Relaxed point defects in BaTi6O13 (P-1)

Each is one defect in a periodic cell, named by the atoms that it adds and removes. Nearby atoms may have rearranged, and its site needn't be the most stable one. Unless it was free, the lattice is the bulk crystal's, which may come from another functional.

V in place of one Ti atom (Ba6O78Ti35V, charge -2, atomic moments summing to 2.8 μB), loosely relaxed in r2SCAN:
120
Lattice="-4.8654 1.9494 9.3232 -6.4695 4.5915 -9.3516 -11.1086 -6.6417 0" pbc="T T T"
Ba -15.796 -1.584 -8.137
O -13.621 0.174 -8.056
Ti -8.519 2.609 -7.031
V -13.133 1.767 -6.824
O -7.756 4.296 -5.99
O -11.963 0.487 -5.877
O -7.262 1.471 -5.855
O -5.102 3.437 -5.828
O -14.107 -1.339 -5.737
O -9.911 2.404 -5.696
O -16.839 -0.437 -5.621
O -9.334 -0.409 -5.599
Ti -14.516 -2.876 -4.651
Ti -17.527 -2.092 -4.7
Ti -15.008 0.001 -4.678
Ti -10.575 0.78 -4.703
Ti -10.955 3.722 -4.726
Ti -7.549 0.011 -4.637
O -15.721 -1.697 -3.751
O -4.028 2.152 -3.653
O -18.431 -0.785 -3.631
O -10.927 -0.773 -3.594
O -11.491 2.125 -3.641
O -16.343 1.075 -3.529
O -8.83 1.111 -3.517
O -6.691 3.081 -3.503
O -13.051 -2.609 -3.437
O -13.656 0.228 -3.378
O -6.183 0.272 -3.378
O -9.428 4.008 -3.448
Ti -11.953 -3.945 -2.602
Ti -8.369 2.685 -2.63
Ti -12.92 1.89 -2.34
Ti -5.45 1.93 -2.322
Ti -20.183 -1.099 -2.227
Ti -12.685 -1.059 -2.203
Ti -5.181 -1.026 -2.21
O -19.538 0.479 -1.397
O -12.056 0.512 -1.377
O -4.575 0.557 -1.374
O -10.766 -4.802 -1.3
O -11.478 -2.279 -1.319
O -14.609 1.767 -1.332
O -7.134 1.819 -1.304
O -7.859 4.34 -1.334
O -15.989 -3.33 -1.212
O -8.494 -3.303 -1.2
Ba -16.74 -0.519 -1.22
Ba -9.244 -0.505 -1.202
O -12.362 3.269 -1.213
O -13.231 -4.144 -1.102
O -14.059 -1.407 -1.052
O -6.566 -1.361 -1.079
O -17.067 2.437 -1.119
O -9.608 2.463 -1.107
O -10.439 5.208 -1.059
Ti -14.499 -3.107 -0.198
Ti -6.997 -3.032 -0.152
Ti -10.872 3.504 -0.205
Ti -11.567 -3.608 0.187
Ti -15.442 2.974 0.165
Ti -7.938 2.989 0.169
O -12.014 -5.31 1.032
O -15.864 1.278 1.021
O -8.391 1.306 1.022
O -12.847 -2.572 1.079
O -5.333 -2.519 1.062
O -9.218 4.038 1.068
O -10.085 -3.379 1.185
O -7.87 -1.813 1.217
Ba -13.205 0.402 1.191
Ba -5.738 0.358 1.218
O -13.919 3.199 1.174
O -6.456 3.246 1.176
O -14.597 -4.441 1.299
O -15.304 -1.913 1.282
O -10.974 2.175 1.291
O -11.674 4.7 1.278
O -17.862 -0.645 1.353
O -10.409 -0.609 1.368
O -2.9 -0.588 1.365
Ti -9.777 0.939 2.17
Ti -17.241 0.974 2.191
Ti -2.278 0.986 2.185
Ti -17.027 -2.007 2.305
Ti -9.437 -2.013 2.295
Ti -14.115 -2.765 2.586
Ti -10.473 3.84 2.577
O -16.245 -0.372 3.348
O -13.026 -4.106 3.42
O -8.774 -0.325 3.352
O -9.396 2.504 3.414
O -15.755 -3.179 3.481
O -8.365 -3.149 3.519
O -13.592 -1.221 3.501
O -6.101 -1.163 3.55
O -18.421 -2.25 3.624
O -10.959 -2.226 3.629
O -11.495 0.656 3.59
O -4.013 0.697 3.594
O -6.73 1.594 3.712
Ti -11.555 -3.827 4.625
Ti -14.9 -0.109 4.625
Ti -7.389 -0.125 4.595
Ti -7.941 2.735 4.641
Ti -11.872 -0.894 4.653
Ti -4.913 1.998 4.681
O -13.081 0.29 5.582
O -5.609 0.352 5.599
O -12.515 -2.504 5.678
O -8.324 1.236 5.718
O -17.344 -3.534 5.797
O -15.171 -1.58 5.832
O -7.692 -1.547 5.841
O -10.422 -0.624 5.876
O -14.685 -4.39 5.959
Ti -9.352 -1.969 6.733
Ti -13.906 -2.71 7.021
O -8.847 -0.284 7.997
Ba -6.636 1.48 8.104

V in place of one Ti atom (Ba6O78Ti35V, atomic moments summing to 1 μB), loosely relaxed in r2SCAN:
120
Lattice="-4.8654 1.9494 9.3232 -6.4695 4.5915 -9.3516 -11.1086 -6.6417 0" pbc="T T T"
Ba -15.792 -1.581 -8.153
O -13.574 0.188 -8.03
Ti -8.522 2.628 -7.033
Ti -13.086 1.855 -6.752
O -7.756 4.289 -5.996
O -12.003 0.52 -5.912
O -14.744 1.441 -5.86
O -7.26 1.478 -5.86
O -5.098 3.448 -5.831
O -14.113 -1.33 -5.735
O -9.923 2.407 -5.707
O -16.831 -0.429 -5.618
O -9.348 -0.39 -5.603
Ti -17.531 -2.088 -4.709
Ti -15.023 -0.02 -4.657
Ti -10.547 0.782 -4.684
Ti -10.88 3.744 -4.678
Ti -14.498 -2.864 -4.648
Ti -7.541 0.021 -4.647
O -15.71 -1.688 -3.75
O -11.506 2.126 -3.661
O -4.03 2.155 -3.655
O -18.441 -0.789 -3.637
O -10.942 -0.751 -3.613
O -16.335 1.083 -3.54
O -8.845 1.128 -3.536
O -6.686 3.089 -3.504
O -9.429 4.025 -3.457
O -13.048 -2.601 -3.438
O -13.675 0.234 -3.379
O -6.196 0.266 -3.37
Ti -11.95 -3.944 -2.604
Ti -8.348 2.7 -2.618
Ti -12.92 1.9 -2.341
Ti -5.445 1.929 -2.323
V -20.262 -1.111 -2.191
Ti -12.695 -1.058 -2.197
Ti -5.218 -1.028 -2.185
O -19.536 0.459 -1.404
O -12.063 0.522 -1.385
O -4.582 0.549 -1.375
O -10.767 -4.802 -1.306
O -11.479 -2.273 -1.32
O -14.617 1.787 -1.324
O -7.14 1.815 -1.312
O -7.874 4.327 -1.334
O -15.992 -3.341 -1.205
O -8.506 -3.329 -1.185
Ba -16.782 -0.54 -1.24
Ba -9.248 -0.496 -1.22
O -12.359 3.28 -1.225
O -13.227 -4.138 -1.098
O -17.081 2.435 -1.113
O -9.606 2.463 -1.111
O -10.419 5.204 -1.092
O -14.063 -1.404 -1.048
O -6.588 -1.374 -1.037
Ti -14.499 -3.104 -0.201
Ti -7.024 -3.074 -0.182
Ti -10.901 3.417 -0.152
Ti -7.946 3.016 0.149
Ti -11.572 -3.606 0.178
Ti -15.425 2.974 0.161
O -12.009 -5.305 1.028
O -15.86 1.273 1.012
O -8.389 1.308 1.02
O -12.839 -2.57 1.083
O -5.356 -2.534 1.095
O -9.243 4.027 1.054
O -10.079 -3.381 1.191
Ba -13.206 0.384 1.195
Ba -5.716 0.436 1.206
O -13.929 3.205 1.166
O -6.46 3.245 1.176
O -14.591 -4.436 1.302
O -15.303 -1.915 1.289
O -7.822 -1.884 1.301
O -10.992 2.141 1.276
O -11.673 4.687 1.264
O -17.865 -0.649 1.358
O -10.376 -0.627 1.363
O -2.902 -0.585 1.365
Ti -17.22 0.927 2.169
Ti -9.731 0.939 2.182
Ti -2.27 0.995 2.177
Ti -17.011 -2.036 2.299
Ti -9.527 -2.015 2.311
Ti -14.105 -2.767 2.586
Ti -10.473 3.862 2.592
O -16.243 -0.362 3.345
O -13.022 -4.108 3.422
O -8.766 -0.328 3.352
O -9.394 2.508 3.402
O -15.757 -3.182 3.479
O -13.591 -1.22 3.509
O -6.114 -1.184 3.518
O -18.419 -2.253 3.627
O -10.937 -2.223 3.637
O -11.493 0.653 3.594
O -4.024 0.687 3.595
O -6.735 1.59 3.724
Ti -14.904 -0.121 4.627
Ti -7.417 -0.08 4.642
Ti -7.939 2.772 4.632
Ti -11.572 -3.844 4.651
Ti -11.888 -0.877 4.664
Ti -4.922 2.002 4.684
O -13.092 0.297 5.582
O -5.616 0.33 5.59
O -12.517 -2.505 5.681
O -8.332 1.234 5.711
O -17.343 -3.538 5.797
O -15.179 -1.576 5.822
O -7.702 -1.54 5.836
O -10.436 -0.619 5.892
O -14.683 -4.401 5.965
Ti -9.358 -1.963 6.732
Ti -13.91 -2.761 7.011
O -8.867 -0.285 8.013
Ba -6.637 1.484 8.115

V in place of one Ti atom (Ba6O78Ti35V, charge +1), relaxed in HSE06:
120
Lattice="-4.8654 1.9494 9.3232 -6.4695 4.5915 -9.3516 -11.1086 -6.6417 0" pbc="T T T"
Ba -15.79 -1.533 -8.1
O -13.554 0.169 -8.034
Ti -8.516 2.631 -7.025
Ti -13.089 1.864 -6.752
O -7.722 4.3 -6.002
O -11.988 0.529 -5.931
O -14.733 1.432 -5.866
O -7.243 1.466 -5.864
O -5.086 3.443 -5.841
O -14.11 -1.33 -5.722
O -9.9 2.428 -5.683
O -16.817 -0.415 -5.619
O -9.347 -0.386 -5.596
Ti -14.491 -2.851 -4.665
Ti -17.522 -2.077 -4.71
Ti -7.532 0.015 -4.654
Ti -10.565 0.786 -4.695
Ti -10.879 3.755 -4.67
Ti -15.009 -0.017 -4.649
O -15.701 -1.69 -3.767
O -18.395 -0.77 -3.666
O -11.501 2.121 -3.667
O -4.035 2.151 -3.664
O -10.929 -0.744 -3.639
O -16.321 1.1 -3.542
O -8.842 1.141 -3.532
O -6.708 3.111 -3.507
O -13.055 -2.599 -3.434
O -13.685 0.234 -3.377
O -6.226 0.274 -3.369
O -9.446 4.075 -3.406
Ti -11.985 -3.944 -2.607
Ti -8.363 2.688 -2.648
Ti -12.912 1.91 -2.335
Ti -5.43 1.947 -2.346
Ti -12.728 -1.061 -2.182
Ti -5.271 -1.033 -2.173
V -20.225 -1.11 -2.103
O -19.599 0.393 -1.442
O -12.091 0.519 -1.398
O -4.639 0.553 -1.392
O -7.937 4.449 -1.389
O -10.77 -4.776 -1.336
O -11.493 -2.26 -1.33
Ba -16.734 -0.533 -1.252
O -14.612 1.826 -1.336
O -7.157 1.912 -1.324
O -15.967 -3.357 -1.21
O -8.477 -3.416 -1.197
Ba -9.271 -0.523 -1.237
O -12.327 3.262 -1.219
O -13.223 -4.132 -1.099
O -17.07 2.435 -1.113
O -9.591 2.487 -1.108
O -10.411 5.22 -1.099
O -14.07 -1.413 -1.041
O -6.618 -1.394 -1.039
Ti -14.501 -3.121 -0.187
Ti -7.011 -3.106 -0.184
Ti -10.898 3.368 -0.117
Ti -11.583 -3.58 0.164
Ti -7.981 2.898 0.21
Ti -15.426 2.993 0.153
O -11.988 -5.294 1.009
O -15.843 1.286 1.003
O -8.381 1.288 1.049
O -9.253 4.004 1.031
O -12.845 -2.578 1.071
O -5.368 -2.541 1.081
O -10.097 -3.349 1.176
Ba -13.215 0.38 1.199
Ba -5.665 0.428 1.234
O -13.952 3.242 1.165
O -6.495 3.269 1.163
O -14.565 -4.453 1.304
O -15.303 -1.954 1.297
O -7.82 -1.92 1.307
O -10.981 2.105 1.279
O -11.66 4.652 1.271
O -17.824 -0.645 1.364
O -10.351 -0.625 1.384
O -2.862 -0.576 1.384
Ti -17.185 0.936 2.145
Ti -9.749 0.907 2.227
Ti -2.213 1.006 2.16
Ti -17.014 -2.037 2.296
Ti -9.519 -2.033 2.316
Ti -14.108 -2.777 2.598
Ti -10.465 3.865 2.602
O -16.22 -0.361 3.34
O -13 -4.103 3.405
O -8.752 -0.326 3.358
O -9.38 2.513 3.392
O -15.746 -3.2 3.482
O -13.59 -1.228 3.5
O -6.106 -1.19 3.516
O -18.407 -2.246 3.632
O -10.921 -2.208 3.641
O -11.479 0.651 3.601
O -4.025 0.682 3.623
O -6.728 1.597 3.737
Ti -11.555 -3.848 4.638
Ti -14.899 -0.097 4.604
Ti -7.415 -0.068 4.647
Ti -7.934 2.767 4.627
Ti -11.885 -0.888 4.667
Ti -4.912 1.992 4.69
O -13.082 0.294 5.559
O -5.619 0.326 5.582
O -12.53 -2.514 5.663
O -8.326 1.242 5.69
O -17.338 -3.534 5.802
O -15.172 -1.579 5.827
O -7.699 -1.523 5.839
O -10.45 -0.62 5.9
O -14.68 -4.45 5.978
Ti -9.346 -1.948 6.718
Ti -13.977 -2.713 6.934
O -8.896 -0.263 8.006
Ba -6.674 1.471 8.102

V in place of one Ti atom (Ba6O78Ti35V, atomic moments summing to 1 μB), loosely relaxed in HSE06:
120
Lattice="-4.8654 1.9494 9.3232 -6.4695 4.5915 -9.3516 -11.1086 -6.6417 0" pbc="T T T"
Ba -15.78 -1.558 -8.128
O -13.554 0.173 -8.028
Ti -8.518 2.627 -7.028
Ti -13.091 1.855 -6.744
O -7.734 4.296 -5.996
O -11.99 0.525 -5.927
O -14.737 1.43 -5.861
O -7.252 1.466 -5.859
O -5.096 3.439 -5.838
O -14.118 -1.334 -5.716
O -9.912 2.419 -5.697
O -16.827 -0.421 -5.608
O -9.348 -0.385 -5.595
Ti -14.497 -2.861 -4.65
Ti -17.528 -2.081 -4.713
Ti -15.017 -0.024 -4.654
Ti -10.548 0.78 -4.687
Ti -10.878 3.747 -4.678
Ti -7.542 0.016 -4.645
O -15.709 -1.694 -3.761
O -18.422 -0.782 -3.66
O -11.514 2.116 -3.673
O -4.037 2.146 -3.667
O -10.935 -0.744 -3.633
O -16.333 1.091 -3.535
O -8.846 1.136 -3.53
O -6.691 3.099 -3.507
O -13.063 -2.605 -3.425
O -13.693 0.229 -3.378
O -6.216 0.26 -3.37
O -9.442 4.013 -3.435
Ti -11.949 -3.942 -2.611
Ti -8.335 2.697 -2.621
Ti -12.917 1.901 -2.345
Ti -5.442 1.93 -2.332
V -20.302 -1.12 -2.184
Ti -12.734 -1.067 -2.178
Ti -5.257 -1.038 -2.172
O -19.576 0.453 -1.419
O -12.1 0.515 -1.397
O -4.616 0.543 -1.392
O -10.769 -4.767 -1.318
O -11.499 -2.256 -1.324
Ba -16.798 -0.557 -1.254
O -14.617 1.821 -1.336
O -7.138 1.844 -1.325
O -7.891 4.337 -1.34
O -15.97 -3.371 -1.202
O -8.483 -3.355 -1.183
Ba -9.26 -0.507 -1.237
O -12.335 3.248 -1.217
O -13.223 -4.13 -1.09
O -17.073 2.442 -1.109
O -9.602 2.463 -1.103
O -10.437 5.197 -1.089
O -14.081 -1.414 -1.04
O -6.602 -1.383 -1.03
Ti -14.495 -3.121 -0.193
Ti -7.016 -3.091 -0.176
Ti -10.891 3.387 -0.143
Ti -7.953 3.039 0.138
Ti -11.58 -3.587 0.17
Ti -15.432 2.991 0.155
O -11.994 -5.294 1.021
O -15.845 1.284 1.006
O -8.376 1.318 1.014
O -9.25 4.022 1.048
O -12.848 -2.577 1.076
O -5.364 -2.54 1.089
O -10.102 -3.346 1.186
Ba -13.201 0.392 1.209
Ba -5.709 0.451 1.218
O -13.954 3.235 1.164
O -6.486 3.278 1.172
O -14.572 -4.454 1.307
O -15.303 -1.948 1.303
O -7.819 -1.916 1.312
O -10.974 2.122 1.282
O -11.67 4.653 1.276
O -17.831 -0.642 1.372
O -10.342 -0.619 1.374
O -2.866 -0.578 1.381
Ti -17.183 0.937 2.153
Ti -9.693 0.947 2.167
Ti -2.229 1.004 2.163
Ti -17.012 -2.035 2.305
Ti -9.527 -2.011 2.315
Ti -14.11 -2.771 2.595
Ti -10.475 3.859 2.598
O -16.224 -0.357 3.345
O -13.008 -4.104 3.41
O -8.746 -0.322 3.351
O -9.381 2.512 3.391
O -15.751 -3.197 3.48
O -13.593 -1.229 3.504
O -6.114 -1.19 3.512
O -18.409 -2.245 3.637
O -10.927 -2.211 3.645
O -11.504 0.647 3.612
O -4.027 0.682 3.618
O -6.735 1.597 3.735
Ti -11.57 -3.845 4.647
Ti -14.905 -0.115 4.626
Ti -7.42 -0.074 4.638
Ti -7.939 2.767 4.634
Ti -11.886 -0.876 4.666
Ti -4.922 1.995 4.687
O -13.092 0.291 5.571
O -5.617 0.324 5.58
O -12.524 -2.516 5.671
O -8.325 1.238 5.694
O -17.344 -3.533 5.804
O -15.188 -1.564 5.824
O -7.707 -1.528 5.836
O -10.448 -0.624 5.904
O -14.707 -4.407 5.969
Ti -9.352 -1.96 6.723
Ti -13.91 -2.762 7.007
O -8.887 -0.268 8.009
Ba -6.666 1.473 8.103

V in place of one Ti atom (Ba6O78Ti35V, charge -1, atomic moments summing to 1.9 μB), loosely relaxed in HSE06:
120
Lattice="-4.8654 1.9494 9.3232 -6.4695 4.5915 -9.3516 -11.1086 -6.6417 0" pbc="T T T"
Ba -15.791 -1.61 -8.158
O -13.565 0.167 -8.037
Ti -8.521 2.622 -7.035
Ti -13.099 1.849 -6.741
O -7.741 4.297 -5.991
O -11.997 0.517 -5.933
O -14.741 1.421 -5.861
O -7.268 1.463 -5.851
O -5.115 3.42 -5.828
O -14.134 -1.346 -5.723
O -9.922 2.41 -5.71
O -16.845 -0.433 -5.597
O -9.35 -0.386 -5.598
Ti -14.516 -2.878 -4.655
Ti -17.522 -2.109 -4.722
Ti -15.019 -0.038 -4.659
Ti -10.55 0.786 -4.686
Ti -10.869 3.755 -4.685
Ti -7.547 0.02 -4.632
O -15.722 -1.702 -3.757
O -11.52 2.11 -3.676
O -4.037 2.141 -3.663
O -18.452 -0.787 -3.635
O -10.945 -0.739 -3.638
O -16.342 1.083 -3.534
O -8.848 1.126 -3.525
O -6.686 3.094 -3.498
O -9.43 3.972 -3.466
O -13.078 -2.606 -3.423
O -13.706 0.216 -3.382
O -6.205 0.251 -3.374
Ti -11.944 -3.932 -2.619
Ti -8.328 2.688 -2.594
V -20.117 -1.098 -2.327
Ti -12.907 1.922 -2.332
Ti -5.445 1.92 -2.319
Ti -12.744 -1.063 -2.182
Ti -5.243 -1.043 -2.169
O -19.548 0.51 -1.39
O -12.101 0.513 -1.399
O -4.598 0.537 -1.392
O -10.772 -4.759 -1.313
O -11.504 -2.252 -1.322
O -14.629 1.806 -1.338
O -7.126 1.788 -1.331
O -7.804 4.281 -1.296
O -15.97 -3.378 -1.194
O -8.494 -3.312 -1.191
Ba -16.759 -0.556 -1.238
Ba -9.257 -0.498 -1.23
O -12.346 3.248 -1.218
O -13.222 -4.13 -1.089
O -17.075 2.448 -1.109
O -9.582 2.48 -1.093
O -10.438 5.201 -1.072
O -14.088 -1.412 -1.041
O -6.589 -1.379 -1.027
Ti -10.823 3.617 -0.267
Ti -14.489 -3.128 -0.191
Ti -7.028 -3.091 -0.18
Ti -15.439 2.994 0.15
Ti -7.939 3.059 0.144
Ti -11.574 -3.582 0.169
O -11.994 -5.298 1.025
O -15.847 1.275 1.002
O -8.353 1.297 1.006
O -12.85 -2.579 1.074
O -5.367 -2.546 1.09
O -9.212 4.044 1.074
O -10.106 -3.346 1.191
Ba -13.16 0.436 1.209
Ba -5.716 0.447 1.204
O -13.957 3.229 1.163
O -6.461 3.252 1.195
O -14.577 -4.455 1.304
O -15.301 -1.942 1.3
O -7.824 -1.918 1.31
O -10.924 2.161 1.331
O -11.68 4.666 1.288
O -17.831 -0.65 1.359
O -10.351 -0.619 1.371
O -2.868 -0.579 1.375
Ti -17.192 0.932 2.143
Ti -9.703 0.991 2.129
Ti -2.236 1.004 2.161
Ti -17.018 -2.047 2.305
Ti -9.535 -1.993 2.316
Ti -14.118 -2.758 2.594
Ti -10.492 3.812 2.571
O -16.234 -0.355 3.341
O -13.007 -4.101 3.406
O -8.752 -0.344 3.361
O -9.375 2.5 3.407
O -15.755 -3.189 3.472
O -13.596 -1.223 3.502
O -6.117 -1.195 3.506
O -18.413 -2.246 3.638
O -10.934 -2.218 3.65
O -11.517 0.641 3.621
O -4.019 0.68 3.615
O -6.75 1.584 3.731
Ti -11.578 -3.837 4.642
Ti -14.915 -0.109 4.619
Ti -7.433 -0.079 4.617
Ti -7.941 2.755 4.641
Ti -11.891 -0.868 4.675
Ti -4.915 2.003 4.706
O -13.099 0.289 5.579
O -5.603 0.329 5.577
O -12.526 -2.519 5.671
O -8.322 1.231 5.702
O -17.351 -3.528 5.802
O -15.207 -1.537 5.819
O -7.709 -1.533 5.838
O -14.724 -4.336 5.934
O -10.45 -0.628 5.909
Ti -9.346 -1.974 6.719
Ti -13.9 -2.773 7.028
O -8.875 -0.274 8.015
Ba -6.638 1.484 8.087

V in place of one Ti atom (Ba6O78Ti35V, charge -2, atomic moments summing to 2.8 μB), loosely relaxed in HSE06:
120
Lattice="-4.8654 1.9494 9.3232 -6.4695 4.5915 -9.3516 -11.1086 -6.6417 0" pbc="T T T"
Ba -15.789 -1.631 -8.182
O -13.562 0.164 -8.038
Ti -8.524 2.618 -7.03
Ti -13.088 1.833 -6.743
O -7.747 4.295 -5.991
O -11.995 0.512 -5.935
O -14.737 1.419 -5.866
O -7.276 1.468 -5.841
O -5.108 3.413 -5.832
O -14.123 -1.355 -5.727
O -9.941 2.399 -5.735
O -16.823 -0.434 -5.615
O -9.354 -0.395 -5.602
Ti -17.502 -2.113 -4.738
Ti -15.006 -0.04 -4.669
Ti -10.517 0.79 -4.662
Ti -10.89 3.746 -4.706
Ti -14.514 -2.889 -4.648
Ti -7.573 0.038 -4.606
O -15.708 -1.699 -3.764
O -18.407 -0.788 -3.655
O -11.538 2.106 -3.691
O -4.036 2.142 -3.66
O -10.947 -0.745 -3.632
O -16.331 1.084 -3.542
O -8.861 1.122 -3.546
O -6.667 3.118 -3.484
O -9.494 3.975 -3.532
O -13.075 -2.608 -3.421
O -13.703 0.208 -3.383
O -6.209 0.253 -3.365
Ti -11.938 -3.93 -2.619
Ti -8.343 2.801 -2.566
V -20.066 -1.137 -2.366
Ti -12.907 1.935 -2.329
Ti -5.482 1.92 -2.298
Ti -12.731 -1.059 -2.183
Ti -5.237 -1.037 -2.168
O -19.544 0.529 -1.374
O -12.096 0.514 -1.398
O -4.588 0.53 -1.388
O -10.77 -4.76 -1.311
O -11.501 -2.255 -1.324
O -14.634 1.8 -1.342
O -7.093 1.778 -1.287
O -7.787 4.308 -1.26
O -15.961 -3.372 -1.193
O -8.493 -3.299 -1.198
Ba -16.749 -0.543 -1.239
Ba -9.243 -0.459 -1.243
O -12.361 3.245 -1.221
O -13.221 -4.13 -1.088
O -17.075 2.448 -1.112
O -9.578 2.496 -1.083
O -14.079 -1.407 -1.038
O -6.586 -1.376 -1.027
O -10.488 5.207 -1.043
Ti -10.825 3.66 -0.27
Ti -14.485 -3.121 -0.195
Ti -7.042 -3.085 -0.189
Ti -7.94 3.028 0.146
Ti -11.57 -3.595 0.173
Ti -15.443 2.989 0.15
O -11.999 -5.3 1.028
O -15.846 1.272 1.001
O -8.363 1.286 1.023
O -12.845 -2.579 1.075
O -5.363 -2.544 1.088
O -9.221 4.03 1.084
O -10.105 -3.354 1.191
Ba -13.154 0.438 1.219
Ba -5.72 0.443 1.205
O -13.958 3.224 1.159
O -6.462 3.242 1.206
O -14.576 -4.452 1.302
O -15.297 -1.939 1.301
O -7.828 -1.924 1.303
O -11.687 4.659 1.301
O -17.828 -0.654 1.36
O -10.355 -0.624 1.368
O -2.869 -0.581 1.371
O -10.938 2.146 1.365
Ti -17.192 0.93 2.149
Ti -9.722 0.981 2.147
Ti -2.245 0.999 2.164
Ti -17.012 -2.056 2.301
Ti -9.531 -1.995 2.313
Ti -14.113 -2.765 2.594
Ti -10.494 3.789 2.573
O -16.233 -0.354 3.342
O -13.005 -4.104 3.405
O -8.766 -0.351 3.368
O -9.379 2.495 3.422
O -15.752 -3.186 3.471
O -13.597 -1.225 3.501
O -6.146 -1.192 3.487
O -18.409 -2.25 3.639
O -10.93 -2.212 3.642
O -11.525 0.642 3.63
O -4.04 0.692 3.586
O -6.763 1.59 3.728
Ti -11.562 -3.84 4.639
Ti -14.917 -0.113 4.622
Ti -7.435 -0.073 4.614
Ti -11.893 -0.865 4.675
Ti -4.909 1.996 4.704
Ti -7.941 2.764 4.652
O -13.106 0.286 5.588
O -5.622 0.335 5.563
O -12.515 -2.525 5.667
O -8.326 1.232 5.707
O -17.348 -3.529 5.807
O -15.213 -1.54 5.812
O -7.712 -1.528 5.839
O -14.71 -4.339 5.923
O -10.45 -0.625 5.909
Ti -9.35 -1.969 6.717
Ti -13.89 -2.802 7.035
O -8.873 -0.277 8.013
Ba -6.635 1.492 8.082

V in place of one Ti atom (Ba6O78Ti35V, charge -3, atomic moments summing to 3.7 μB), relaxed in HSE06:
120
Lattice="-4.8654 1.9494 9.3232 -6.4695 4.5915 -9.3516 -11.1086 -6.6417 0" pbc="T T T"
Ba -15.791 -1.634 -8.177
O -13.564 0.166 -8.047
Ti -8.511 2.615 -7.04
Ti -13.088 1.84 -6.74
O -7.75 4.298 -5.997
O -11.996 0.518 -5.941
O -14.739 1.428 -5.871
O -7.292 1.469 -5.842
O -5.118 3.424 -5.84
O -14.127 -1.329 -5.738
O -9.93 2.396 -5.727
O -16.835 -0.427 -5.622
O -9.355 -0.405 -5.609
Ti -14.534 -2.897 -4.656
Ti -17.503 -2.114 -4.737
Ti -15.004 -0.04 -4.677
Ti -10.5 0.791 -4.664
Ti -10.879 3.741 -4.694
Ti -7.572 0.041 -4.605
O -15.72 -1.669 -3.769
O -18.411 -0.784 -3.657
O -11.524 2.097 -3.682
O -4.058 2.21 -3.651
O -10.948 -0.749 -3.634
O -8.863 1.096 -3.555
O -16.338 1.092 -3.544
O -14.171 3.024 -3.512
O -6.665 3.121 -3.487
O -9.497 4.01 -3.525
O -13.072 -2.602 -3.415
O -13.699 0.205 -3.385
O -6.199 0.253 -3.371
Ti -11.947 -3.922 -2.619
Ti -8.337 2.799 -2.553
V -20.059 -1.131 -2.361
Ti -12.904 1.931 -2.332
Ti -5.478 1.925 -2.297
Ti -12.73 -1.059 -2.188
Ti -5.199 -1.038 -2.192
O -19.552 0.522 -1.387
O -12.091 0.512 -1.397
O -4.57 0.533 -1.4
O -10.758 -4.75 -1.299
O -11.495 -2.244 -1.314
O -14.629 1.788 -1.332
O -7.076 1.778 -1.275
O -7.793 4.337 -1.26
O -15.959 -3.367 -1.183
O -8.481 -3.3 -1.208
Ba -16.747 -0.537 -1.244
Ba -9.24 -0.463 -1.246
O -12.359 3.244 -1.222
O -13.219 -4.13 -1.082
O -17.074 2.438 -1.108
O -9.587 2.494 -1.076
O -14.077 -1.403 -1.036
O -6.564 -1.378 -1.045
O -10.483 5.215 -1.047
Ti -10.825 3.67 -0.265
Ti -14.481 -3.116 -0.19
Ti -7.027 -3.075 -0.198
Ti -7.947 3.029 0.141
Ti -11.562 -3.59 0.174
Ti -15.447 2.978 0.153
O -12 -5.3 1.029
O -15.848 1.269 1.006
O -8.368 1.293 1.024
O -12.846 -2.58 1.08
O -5.363 -2.542 1.082
O -9.226 4.032 1.075
O -10.102 -3.351 1.191
Ba -13.159 0.429 1.219
Ba -5.728 0.449 1.212
O -13.965 3.219 1.163
O -6.474 3.247 1.212
O -14.58 -4.452 1.305
O -15.297 -1.94 1.301
O -7.826 -1.914 1.289
O -17.826 -0.646 1.348
O -11.705 4.654 1.281
O -10.363 -0.624 1.356
O -2.875 -0.579 1.37
O -10.956 2.142 1.352
Ti -17.206 0.938 2.15
Ti -9.727 0.99 2.157
Ti -2.246 0.996 2.163
Ti -17.025 -2.044 2.307
Ti -9.526 -1.972 2.31
Ti -14.124 -2.767 2.596
Ti -10.487 3.756 2.588
O -16.236 -0.353 3.339
O -13.011 -4.105 3.403
O -8.778 -0.361 3.352
O -9.439 2.48 3.403
O -15.761 -3.191 3.474
O -13.603 -1.232 3.503
O -6.127 -1.211 3.487
O -18.411 -2.188 3.62
O -10.937 -2.216 3.639
O -11.536 0.63 3.621
O -4.04 0.686 3.587
O -6.735 1.544 3.748
Ti -11.562 -3.836 4.632
Ti -14.922 -0.114 4.623
Ti -7.444 -0.048 4.631
Ti -11.894 -0.864 4.674
Ti -4.918 1.979 4.705
Ti -7.912 2.797 4.686
O -13.108 0.285 5.587
O -5.607 0.317 5.583
O -12.524 -2.528 5.66
O -8.337 1.127 5.74
O -17.305 -3.534 5.845
O -15.203 -1.545 5.813
O -14.697 -4.358 5.929
O -10.458 -0.645 5.913
Ti -9.332 -1.975 6.715
Ti -13.904 -2.794 7.028
O -8.867 -0.292 8.017
Ba -6.637 1.486 8.076
